Relaxed structures from a DFT study of OH adsorbed on TiN(111), with a full layer of O in the places of the next N, and H on one O in three

They can include metastable forms and reference structures, such as a clean host or a free molecule. Learned potentials proposed many of the starting structures, and made any amorphous part.

A slab (H5N36O25Ti48), relaxed in r2SCAN+rVV10 with the first 48 atoms held:
114
Lattice="10.3475 0 0 -5.1737 8.9612 0 0 0 27" pbc="T T F"
O 1.725 0 5
O 6.898 0 5
O -0.862 1.494 5
O 4.311 1.494 5
O 1.725 2.987 5
O 6.898 2.987 5
O -0.862 4.481 5
O 4.311 4.481 5
O -3.449 5.974 5
O 1.725 5.974 5
O -0.862 7.468 5
O 4.311 7.468 5
Ti 3.449 0 5.95
Ti 8.623 0 5.95
Ti 0.862 1.494 5.95
Ti 6.036 1.494 5.95
Ti -1.725 2.987 5.95
Ti 3.449 2.987 5.95
Ti 0.862 4.481 5.95
Ti 6.036 4.481 5.95
Ti -1.725 5.974 5.95
Ti 3.449 5.974 5.95
Ti -4.311 7.468 5.95
Ti 0.862 7.468 5.95
N 0 0 7.17
N 5.174 0 7.17
N 2.587 1.494 7.17
N 7.761 1.494 7.17
N 0 2.987 7.17
N 5.174 2.987 7.17
N -2.587 4.481 7.17
N 2.587 4.481 7.17
N 0 5.974 7.17
N 5.174 5.974 7.17
N -2.587 7.468 7.17
N 2.587 7.468 7.17
Ti 1.725 0 8.389
Ti 6.898 0 8.389
Ti -0.862 1.494 8.389
Ti 4.311 1.494 8.389
Ti 1.725 2.987 8.389
Ti 6.898 2.987 8.389
Ti -0.862 4.481 8.389
Ti 4.311 4.481 8.389
Ti -3.449 5.974 8.389
Ti 1.725 5.974 8.389
Ti -0.862 7.468 8.389
Ti 4.311 7.468 8.389
N 0.864 1.492 9.615
N 6.035 1.5 9.614
N -1.718 2.986 9.615
N 3.455 2.99 9.615
N 0.861 4.475 9.613
N 6.037 4.482 9.615
N -1.727 5.976 9.613
N 3.446 5.979 9.615
N -4.31 7.468 9.615
N 0.859 7.469 9.613
N -1.727 8.959 9.61
N 3.446 8.958 9.613
Ti 5.174 0.007 10.829
Ti 10.338 0 10.834
Ti 2.592 1.498 10.835
Ti 7.76 1.495 10.845
Ti 0.011 2.978 10.845
Ti 5.183 2.998 10.848
Ti -2.581 4.471 10.83
Ti 2.585 4.48 10.845
Ti 0.001 5.967 10.827
Ti 5.161 5.973 10.831
Ti 2.572 7.47 10.841
Ti -2.586 7.468 10.852
N -0.858 1.503 12.068
N 4.309 1.488 12.073
N 1.708 2.99 12.066
N 6.882 2.986 12.066
N -0.865 4.486 12.073
N 4.316 4.47 12.07
N -3.445 5.981 12.063
N 1.737 5.979 12.057
N -0.875 7.467 12.058
N 4.317 7.467 12.076
N -3.445 8.951 12.064
N 1.739 8.956 12.057
Ti 0.903 1.433 13.241
Ti 6.069 1.425 13.243
Ti 3.371 2.989 13.245
Ti 8.544 2.987 13.243
Ti 6.08 4.549 13.248
Ti 0.9 4.552 13.249
Ti 0.81 7.47 13.201
Ti 3.458 0.012 13.322
Ti 8.662 0.057 13.271
Ti 3.491 5.923 13.265
Ti -1.712 5.971 13.325
Ti -4.31 7.476 13.334
O 2.592 1.49 14.261
O 7.755 1.488 14.262
O -2.581 4.48 14.259
O 2.581 4.482 14.262
O 0 5.972 14.278
O 5.176 5.974 14.258
O -2.582 7.461 14.252
O 0 8.955 14.278
O 5.173 8.956 14.261
O -0.001 2.983 14.38
O 5.174 2.988 14.38
O 2.584 7.466 14.354
H -0.007 2.963 15.343
H 5.17 2.999 15.343
H 2.283 7.467 15.31
H 0.629 6.719 16.223
H 0.621 8.226 16.175
O 1.141 7.485 16.524

A slab (H5N36O25Ti48), relaxed in rev-vdW-DF2 with the first 48 atoms held:
114
Lattice="10.362 0 0 -5.181 8.9737 0 0 0 27.0378" pbc="T T F"
O 1.727 0 5.007
O 6.908 0 5.007
O -0.863 1.496 5.007
O 4.317 1.496 5.007
O 1.727 2.991 5.007
O 6.908 2.991 5.007
O -0.863 4.487 5.007
O 4.317 4.487 5.007
O -3.454 5.982 5.007
O 1.727 5.982 5.007
O -0.863 7.479 5.007
O 4.317 7.479 5.007
Ti 3.454 0 5.958
Ti 8.635 0 5.958
Ti 0.863 1.496 5.958
Ti 6.045 1.496 5.958
Ti -1.727 2.991 5.958
Ti 3.454 2.991 5.958
Ti 0.863 4.487 5.958
Ti 6.045 4.487 5.958
Ti -1.727 5.982 5.958
Ti 3.454 5.982 5.958
Ti -4.317 7.479 5.958
Ti 0.863 7.479 5.958
N 0 0 7.18
N 5.181 0 7.18
N 2.591 1.496 7.18
N 7.772 1.496 7.18
N 0 2.991 7.18
N 5.181 2.991 7.18
N -2.591 4.487 7.18
N 2.591 4.487 7.18
N 0 5.982 7.18
N 5.181 5.982 7.18
N -2.591 7.479 7.18
N 2.591 7.479 7.18
Ti 1.727 0 8.401
Ti 6.908 0 8.401
Ti -0.863 1.496 8.401
Ti 4.317 1.496 8.401
Ti 1.727 2.991 8.401
Ti 6.908 2.991 8.401
Ti -0.863 4.487 8.401
Ti 4.317 4.487 8.401
Ti -3.454 5.982 8.401
Ti 1.727 5.982 8.401
Ti -0.863 7.479 8.401
Ti 4.317 7.479 8.401
N 0.863 1.489 9.635
N 6.045 1.506 9.632
N -1.712 2.977 9.617
N 3.468 3.006 9.616
N 0.864 4.479 9.631
N 6.043 4.493 9.634
N -1.732 5.987 9.627
N 3.456 5.989 9.635
N -4.312 7.479 9.628
N 0.849 7.479 9.609
N -1.735 8.971 9.626
N 3.456 8.969 9.633
Ti 5.177 0 10.841
Ti 2.611 1.529 10.817
Ti -2.567 4.452 10.817
Ti -0.006 5.983 10.841
Ti 2.542 7.483 10.834
Ti 7.784 1.49 10.861
Ti 0.005 2.973 10.881
Ti 5.186 3.016 10.884
Ti 2.605 4.491 10.86
Ti 5.194 6.028 10.901
Ti -2.627 7.48 10.909
Ti 5.195 8.93 10.896
N 1.748 0.01 12.066
N -0.859 1.498 12.087
N 4.32 1.515 12.078
N 1.718 2.987 12.086
N 6.899 2.995 12.087
N -0.859 4.468 12.078
N 4.324 4.484 12.087
N -3.433 5.971 12.064
N 1.73 5.996 12.076
N -0.876 7.478 12.064
N 4.266 7.478 12.052
N 1.731 8.96 12.078
Ti 8.676 0.025 13.218
Ti 3.47 0.08 13.207
Ti 0.925 1.411 13.216
Ti 6.102 4.577 13.222
Ti -1.71 5.905 13.203
Ti 3.499 5.957 13.218
Ti 6.085 1.419 13.273
Ti 3.358 2.999 13.295
Ti 8.538 2.99 13.295
Ti 0.9 4.567 13.273
Ti 0.77 7.482 13.262
O 2.595 1.485 14.3
O 7.772 1.485 14.289
O -2.585 4.496 14.297
O 2.588 4.493 14.288
O -0.014 5.989 14.291
O -0.015 8.962 14.292
O -0.001 2.982 14.395
O 5.181 2.997 14.395
O 5.153 5.98 14.431
O 2.573 7.474 14.404
O 5.158 8.967 14.432
O -2.451 7.476 14.591
Ti 5.976 7.479 15.025
H -1.818 7.467 15.338
H 0.014 2.992 15.367
H 5.2 3.005 15.367
H 2.506 7.458 15.374
O 5.926 7.474 16.848
H -4.563 8.259 17.405

A slab (H5N36O25Ti48), relaxed in vdW-DF2 with the first 48 atoms held:
114
Lattice="10.6041 0 0 -5.3021 9.1834 0 0 0 27.6696" pbc="T T F"
O 1.768 0 5.124
O 7.069 0 5.124
O -0.883 1.531 5.124
O 4.418 1.531 5.124
O 1.768 3.061 5.124
O 7.069 3.061 5.124
O -0.883 4.592 5.124
O 4.418 4.592 5.124
O -3.535 6.122 5.124
O 1.768 6.122 5.124
O -0.883 7.653 5.124
O 4.418 7.653 5.124
Ti 3.534 0 6.098
Ti 8.837 0 6.098
Ti 0.883 1.531 6.098
Ti 6.186 1.531 6.098
Ti -1.768 3.061 6.098
Ti 3.534 3.061 6.098
Ti 0.883 4.592 6.098
Ti 6.186 4.592 6.098
Ti -1.768 6.122 6.098
Ti 3.534 6.122 6.098
Ti -4.418 7.653 6.098
Ti 0.883 7.653 6.098
N 0 0 7.348
N 5.302 0 7.348
N 2.651 1.531 7.348
N 7.953 1.531 7.348
N 0 3.061 7.348
N 5.302 3.061 7.348
N -2.651 4.592 7.348
N 2.651 4.592 7.348
N 0 6.122 7.348
N 5.302 6.122 7.348
N -2.651 7.653 7.348
N 2.651 7.653 7.348
Ti 1.768 0 8.597
Ti 7.069 0 8.597
Ti -0.883 1.531 8.597
Ti 4.418 1.531 8.597
Ti 1.768 3.061 8.597
Ti 7.069 3.061 8.597
Ti -0.883 4.592 8.597
Ti 4.418 4.592 8.597
Ti -3.535 6.122 8.597
Ti 1.768 6.122 8.597
Ti -0.883 7.653 8.597
Ti 4.418 7.653 8.597
N -1.75 3.046 9.839
N 3.552 3.079 9.839
N -1.773 6.126 9.849
N 0.869 7.654 9.829
N -1.775 9.182 9.849
N 0.884 1.526 9.859
N 6.187 1.542 9.857
N 0.885 4.583 9.857
N 6.186 4.597 9.858
N 3.536 6.13 9.857
N -4.411 7.654 9.851
N 3.536 9.177 9.856
Ti 7.973 1.52 11.106
Ti 2.678 1.573 11.055
Ti 0.008 3.037 11.145
Ti 5.311 3.095 11.148
Ti -2.622 4.549 11.057
Ti 2.673 4.602 11.104
Ti -0.011 6.126 11.083
Ti 2.588 7.658 11.089
Ti -0.008 9.182 11.082
Ti 5.321 6.184 11.16
Ti -2.698 7.657 11.182
Ti 5.321 9.126 11.156
N 1.797 0.028 12.332
N -3.505 6.094 12.33
N -0.894 7.654 12.346
N 4.346 7.654 12.318
N -0.879 1.533 12.369
N 4.42 1.549 12.361
N 1.762 3.057 12.371
N 7.064 3.067 12.372
N -0.881 4.576 12.362
N 4.425 4.591 12.37
N 1.768 6.136 12.359
N 1.77 9.171 12.362
Ti 8.899 0.027 13.525
Ti 3.551 0.086 13.513
Ti 0.945 1.425 13.519
Ti 6.241 4.708 13.528
Ti -1.751 6.042 13.508
Ti 3.603 6.098 13.527
Ti 6.233 1.442 13.584
Ti 3.414 3.067 13.626
Ti 8.715 3.066 13.625
Ti 0.926 4.688 13.584
Ti 0.772 7.659 13.581
O 2.658 1.521 14.611
O 7.959 1.52 14.597
O -2.643 4.604 14.609
O 2.652 4.601 14.595
O -0.014 6.132 14.6
O -0.015 9.175 14.6
O -0.003 3.052 14.708
O 5.3 3.071 14.708
O 2.631 7.651 14.717
O 5.286 6.151 14.754
O 5.292 9.149 14.754
O -2.541 7.654 14.934
Ti 6.102 7.657 15.425
H 0.019 3.058 15.677
H 5.323 3.077 15.678
H -1.924 7.646 15.69
H 2.573 7.637 15.685
O 6.036 7.643 17.275
H -4.726 8.39 17.87

A slab (H5N36O25Ti48), relaxed in RPBE with the first 48 atoms held:
114
Lattice="10.4686 0 0 -5.2343 9.066 0 0 0 27.3159" pbc="T T F"
O 1.745 0 5.059
O 6.979 0 5.059
O -0.872 1.512 5.059
O 4.361 1.512 5.059
O 1.745 3.022 5.059
O 6.979 3.022 5.059
O -0.872 4.533 5.059
O 4.361 4.533 5.059
O -3.489 6.044 5.059
O 1.745 6.044 5.059
O -0.872 7.555 5.059
O 4.361 7.555 5.059
Ti 3.489 0 6.02
Ti 8.724 0 6.02
Ti 0.872 1.512 6.02
Ti 6.107 1.512 6.02
Ti -1.745 3.022 6.02
Ti 3.489 3.022 6.02
Ti 0.872 4.533 6.02
Ti 6.107 4.533 6.02
Ti -1.745 6.044 6.02
Ti 3.489 6.044 6.02
Ti -4.361 7.555 6.02
Ti 0.872 7.555 6.02
N 0 0 7.254
N 5.234 0 7.254
N 2.617 1.512 7.254
N 7.852 1.512 7.254
N 0 3.022 7.254
N 5.234 3.022 7.254
N -2.617 4.533 7.254
N 2.617 4.533 7.254
N 0 6.044 7.254
N 5.234 6.044 7.254
N -2.617 7.555 7.254
N 2.617 7.555 7.254
Ti 1.745 0 8.487
Ti 6.979 0 8.487
Ti -0.872 1.512 8.487
Ti 4.361 1.512 8.487
Ti 1.745 3.022 8.487
Ti 6.979 3.022 8.487
Ti -0.872 4.533 8.487
Ti 4.361 4.533 8.487
Ti -3.489 6.044 8.487
Ti 1.745 6.044 8.487
Ti -0.872 7.555 8.487
Ti 4.361 7.555 8.487
N 0.873 1.506 9.735
N 6.108 1.522 9.731
N -1.728 3.007 9.715
N 3.506 3.039 9.715
N 0.873 4.525 9.731
N 6.106 4.538 9.733
N -1.749 6.049 9.726
N 3.491 6.051 9.734
N -4.355 7.556 9.729
N 0.858 7.556 9.707
N -1.752 9.064 9.725
N 3.491 9.061 9.732
Ti 2.639 1.547 10.922
Ti -2.592 4.497 10.924
Ti 7.866 1.506 10.971
Ti 0.005 3.002 11.001
Ti 5.24 3.051 11.004
Ti 2.634 4.538 10.97
Ti -0.006 6.047 10.951
Ti 5.248 6.096 11.016
Ti -2.653 7.559 11.03
Ti 2.565 7.561 10.95
Ti 5.25 9.018 11.011
Ti -0.003 9.065 10.95
N 1.769 0.018 12.188
N -0.866 1.511 12.216
N 4.365 1.531 12.205
N 1.737 3.019 12.213
N 6.971 3.028 12.214
N -0.868 4.516 12.205
N 4.37 4.535 12.217
N -3.465 6.027 12.186
N 1.749 6.059 12.204
N -0.888 7.556 12.193
N 4.307 7.556 12.174
N 1.751 9.053 12.207
Ti 8.771 0.029 13.349
Ti 3.509 0.094 13.339
Ti 0.944 1.422 13.344
Ti -1.725 5.957 13.334
Ti 3.541 6.019 13.348
Ti 6.154 1.426 13.407
Ti 3.38 3.035 13.436
Ti 8.613 3.021 13.435
Ti 0.915 4.625 13.408
Ti 6.173 4.631 13.351
Ti 0.76 7.561 13.4
O 2.624 1.504 14.443
O 7.852 1.504 14.433
O -2.61 4.542 14.441
O 2.614 4.539 14.432
O -0.013 6.052 14.435
O -0.014 9.057 14.436
O -0.003 3.016 14.544
O 5.233 3.028 14.544
O 5.212 6.057 14.595
O 2.596 7.552 14.553
O 5.219 9.047 14.597
O -2.516 7.556 14.774
Ti 6.008 7.556 15.238
H 0.013 3.028 15.513
H 5.251 3.03 15.513
H -1.893 7.545 15.522
H 2.528 7.534 15.519
O 5.937 7.537 17.078
H -4.65 8.329 17.623

A slab (H5N36O25Ti48), relaxed in rev-vdW-DF2 with the first 48 atoms held:
114
Lattice="10.362 0 0 -5.181 8.9737 0 0 0 27.0378" pbc="T T F"
O 1.727 0 5.007
O 6.908 0 5.007
O -0.863 1.496 5.007
O 4.317 1.496 5.007
O 1.727 2.991 5.007
O 6.908 2.991 5.007
O -0.863 4.487 5.007
O 4.317 4.487 5.007
O -3.454 5.982 5.007
O 1.727 5.982 5.007
O -0.863 7.479 5.007
O 4.317 7.479 5.007
Ti 3.454 0 5.958
Ti 8.635 0 5.958
Ti 0.863 1.496 5.958
Ti 6.045 1.496 5.958
Ti -1.727 2.991 5.958
Ti 3.454 2.991 5.958
Ti 0.863 4.487 5.958
Ti 6.045 4.487 5.958
Ti -1.727 5.982 5.958
Ti 3.454 5.982 5.958
Ti -4.317 7.479 5.958
Ti 0.863 7.479 5.958
N 0 0 7.18
N 5.181 0 7.18
N 2.591 1.496 7.18
N 7.772 1.496 7.18
N 0 2.991 7.18
N 5.181 2.991 7.18
N -2.591 4.487 7.18
N 2.591 4.487 7.18
N 0 5.982 7.18
N 5.181 5.982 7.18
N -2.591 7.479 7.18
N 2.591 7.479 7.18
Ti 1.727 0 8.401
Ti 6.908 0 8.401
Ti -0.863 1.496 8.401
Ti 4.317 1.496 8.401
Ti 1.727 2.991 8.401
Ti 6.908 2.991 8.401
Ti -0.863 4.487 8.401
Ti 4.317 4.487 8.401
Ti -3.454 5.982 8.401
Ti 1.727 5.982 8.401
Ti -0.863 7.479 8.401
Ti 4.317 7.479 8.401
N 0.865 1.495 9.629
N 6.043 1.502 9.627
N -1.721 2.99 9.628
N 3.46 2.994 9.628
N 0.862 4.482 9.626
N 6.045 4.488 9.628
N -1.729 5.984 9.626
N 3.451 5.987 9.628
N -4.316 7.479 9.628
N 0.861 7.479 9.626
N -1.729 8.973 9.623
N 3.451 8.971 9.626
Ti 5.181 0.007 10.843
Ti 10.353 0.001 10.849
Ti 2.596 1.501 10.85
Ti -2.584 4.479 10.846
Ti 0.001 5.976 10.842
Ti 5.169 5.983 10.847
Ti 7.771 1.498 10.858
Ti 0.009 2.985 10.86
Ti 5.189 3.001 10.863
Ti 2.59 4.487 10.859
Ti -2.589 7.479 10.866
Ti 2.579 7.481 10.856
N -0.859 1.505 12.083
N 4.315 1.491 12.088
N 1.711 2.994 12.081
N 6.892 2.991 12.081
N -0.866 4.492 12.088
N 4.322 4.477 12.085
N -3.45 5.991 12.077
N 1.739 5.988 12.071
N -0.877 7.478 12.071
N 4.323 7.478 12.091
N -3.45 8.964 12.078
N 1.741 8.969 12.071
Ti 0.812 7.481 13.217
Ti 3.463 0.012 13.337
Ti 8.672 0.055 13.287
Ti 0.904 1.435 13.259
Ti 6.077 1.428 13.261
Ti 3.376 2.994 13.263
Ti 8.557 2.991 13.261
Ti 0.9 4.559 13.266
Ti 6.087 4.555 13.266
Ti 3.494 5.933 13.282
Ti -1.714 5.98 13.339
Ti -4.316 7.486 13.349
O 2.594 1.493 14.286
O 7.766 1.49 14.288
O -2.586 4.486 14.285
O 2.585 4.489 14.289
O 0.003 5.983 14.304
O 5.183 5.981 14.284
O -2.585 7.473 14.278
O 0.003 8.968 14.303
O 5.181 8.971 14.286
O -0.001 2.988 14.405
O 5.18 2.992 14.405
O 2.587 7.477 14.379
H 2.283 7.477 15.348
H -0.006 2.966 15.378
H 5.177 3.004 15.379
H 0.636 8.255 16.237
H 0.623 6.731 16.254
O 1.154 7.492 16.572

A slab (H5N36O25Ti48), relaxed in vdW-DF2 with the first 48 atoms held:
114
Lattice="10.6041 0 0 -5.3021 9.1834 0 0 0 27.6696" pbc="T T F"
O 1.768 0 5.124
O 7.069 0 5.124
O -0.883 1.531 5.124
O 4.418 1.531 5.124
O 1.768 3.061 5.124
O 7.069 3.061 5.124
O -0.883 4.592 5.124
O 4.418 4.592 5.124
O -3.535 6.122 5.124
O 1.768 6.122 5.124
O -0.883 7.653 5.124
O 4.418 7.653 5.124
Ti 3.534 0 6.098
Ti 8.837 0 6.098
Ti 0.883 1.531 6.098
Ti 6.186 1.531 6.098
Ti -1.768 3.061 6.098
Ti 3.534 3.061 6.098
Ti 0.883 4.592 6.098
Ti 6.186 4.592 6.098
Ti -1.768 6.122 6.098
Ti 3.534 6.122 6.098
Ti -4.418 7.653 6.098
Ti 0.883 7.653 6.098
N 0 0 7.348
N 5.302 0 7.348
N 2.651 1.531 7.348
N 7.953 1.531 7.348
N 0 3.061 7.348
N 5.302 3.061 7.348
N -2.651 4.592 7.348
N 2.651 4.592 7.348
N 0 6.122 7.348
N 5.302 6.122 7.348
N -2.651 7.653 7.348
N 2.651 7.653 7.348
Ti 1.768 0 8.597
Ti 7.069 0 8.597
Ti -0.883 1.531 8.597
Ti 4.418 1.531 8.597
Ti 1.768 3.061 8.597
Ti 7.069 3.061 8.597
Ti -0.883 4.592 8.597
Ti 4.418 4.592 8.597
Ti -3.535 6.122 8.597
Ti 1.768 6.122 8.597
Ti -0.883 7.653 8.597
Ti 4.418 7.653 8.597
N -1.77 6.125 9.849
N 0.88 7.654 9.85
N -1.77 9.181 9.847
N 0.887 1.528 9.852
N 6.184 1.539 9.85
N -1.76 3.06 9.852
N 3.541 3.064 9.852
N 0.882 4.585 9.851
N 6.186 4.595 9.853
N 3.531 6.128 9.852
N -4.417 7.653 9.852
N 3.531 9.179 9.851
Ti 5.302 0.012 11.088
Ti 2.66 1.536 11.097
Ti 7.952 1.532 11.107
Ti 0.016 3.046 11.112
Ti 5.315 3.078 11.12
Ti -2.64 4.583 11.09
Ti 2.651 4.593 11.11
Ti -0.002 6.112 11.089
Ti 5.286 6.126 11.092
Ti -2.65 7.653 11.128
Ti 2.63 7.656 11.111
Ti 5.292 9.181 11.096
N -0.879 1.542 12.362
N 4.417 1.524 12.369
N 1.752 3.065 12.363
N 7.055 3.061 12.361
N -0.886 4.598 12.367
N 4.423 4.582 12.367
N -3.531 6.127 12.357
N 1.779 6.128 12.355
N -0.893 7.651 12.352
N 4.424 7.652 12.371
N -3.533 9.176 12.358
N 1.779 9.178 12.353
Ti 0.82 7.651 13.529
Ti 8.885 0.068 13.592
Ti 0.931 1.462 13.566
Ti 6.223 1.451 13.57
Ti 3.447 3.062 13.575
Ti 8.746 3.063 13.57
Ti 0.925 4.677 13.581
Ti 6.232 4.67 13.569
Ti 3.588 6.061 13.598
Ti 3.546 0.019 13.659
Ti -1.753 6.119 13.68
Ti -4.418 7.666 13.676
O 2.658 1.526 14.598
O 7.949 1.525 14.591
O -2.642 4.596 14.595
O 2.646 4.593 14.595
O -0.006 6.121 14.601
O 5.307 6.128 14.597
O -2.646 7.645 14.588
O -0.001 9.178 14.618
O 5.301 9.177 14.597
O -0.001 3.058 14.718
O 5.305 3.063 14.719
O 2.647 7.656 14.697
H -0.008 3.043 15.688
H 5.308 3.068 15.69
H 2.447 7.723 15.665
H 0.664 8.636 16.465
O 1.306 8.182 17.05
H 0.825 7.408 17.383

A slab (H5N36O25Ti48), relaxed in RPBE with the first 48 atoms held:
114
Lattice="10.4686 0 0 -5.2343 9.066 0 0 0 27.3159" pbc="T T F"
O 1.745 0 5.059
O 6.979 0 5.059
O -0.872 1.512 5.059
O 4.361 1.512 5.059
O 1.745 3.022 5.059
O 6.979 3.022 5.059
O -0.872 4.533 5.059
O 4.361 4.533 5.059
O -3.489 6.044 5.059
O 1.745 6.044 5.059
O -0.872 7.555 5.059
O 4.361 7.555 5.059
Ti 3.489 0 6.02
Ti 8.724 0 6.02
Ti 0.872 1.512 6.02
Ti 6.107 1.512 6.02
Ti -1.745 3.022 6.02
Ti 3.489 3.022 6.02
Ti 0.872 4.533 6.02
Ti 6.107 4.533 6.02
Ti -1.745 6.044 6.02
Ti 3.489 6.044 6.02
Ti -4.361 7.555 6.02
Ti 0.872 7.555 6.02
N 0 0 7.254
N 5.234 0 7.254
N 2.617 1.512 7.254
N 7.852 1.512 7.254
N 0 3.022 7.254
N 5.234 3.022 7.254
N -2.617 4.533 7.254
N 2.617 4.533 7.254
N 0 6.044 7.254
N 5.234 6.044 7.254
N -2.617 7.555 7.254
N 2.617 7.555 7.254
Ti 1.745 0 8.487
Ti 6.979 0 8.487
Ti -0.872 1.512 8.487
Ti 4.361 1.512 8.487
Ti 1.745 3.022 8.487
Ti 6.979 3.022 8.487
Ti -0.872 4.533 8.487
Ti 4.361 4.533 8.487
Ti -3.489 6.044 8.487
Ti 1.745 6.044 8.487
Ti -0.872 7.555 8.487
Ti 4.361 7.555 8.487
N 0.874 1.51 9.728
N 6.106 1.518 9.727
N -1.738 3.021 9.728
N 3.497 3.025 9.727
N 0.871 4.527 9.726
N 6.108 4.535 9.727
N -1.746 6.046 9.726
N 3.486 6.05 9.727
N -4.361 7.556 9.727
N 0.87 7.556 9.725
N -1.747 9.065 9.722
N 3.485 9.062 9.726
Ti 5.235 0.007 10.955
Ti 2.623 1.517 10.958
Ti 7.852 1.512 10.97
Ti 0.012 3.013 10.978
Ti 5.245 3.038 10.979
Ti -2.608 4.525 10.956
Ti 2.617 4.532 10.968
Ti 0.001 6.036 10.954
Ti 5.222 6.046 10.956
Ti -2.617 7.557 10.982
Ti 2.6 7.559 10.973
Ti 5.224 9.065 10.958
N -0.868 1.521 12.21
N 4.359 1.507 12.212
N 1.73 3.025 12.207
N 6.964 3.022 12.209
N -0.874 4.539 12.215
N 4.368 4.522 12.21
N -3.486 6.052 12.201
N 1.755 6.052 12.199
N -0.882 7.555 12.198
N 4.368 7.556 12.216
N -3.485 9.058 12.202
N 1.759 9.059 12.202
Ti 8.772 0.069 13.422
Ti 0.917 1.442 13.39
Ti 6.144 1.431 13.397
Ti 3.399 3.023 13.396
Ti 8.635 3.029 13.396
Ti 0.914 4.617 13.399
Ti 6.156 4.613 13.399
Ti 3.54 5.983 13.405
Ti 0.808 7.562 13.368
Ti 3.5 0.012 13.478
Ti -1.73 6.043 13.472
Ti -4.359 7.562 13.487
O 2.621 1.506 14.431
O 7.849 1.509 14.431
O -2.613 4.536 14.431
O 2.613 4.534 14.427
O 5.238 6.046 14.429
O -2.615 7.552 14.422
O -0.005 9.062 14.434
O 5.236 9.06 14.434
O 0.002 6.046 14.455
O 2.614 7.55 14.536
O 0 3.02 14.553
O 5.233 3.024 14.552
H 0 3.002 15.522
H 5.226 3.033 15.521
H 2.429 7.477 15.509
H 0.74 6.615 16.455
O 1.429 7.064 16.983
H 0.986 7.862 17.311
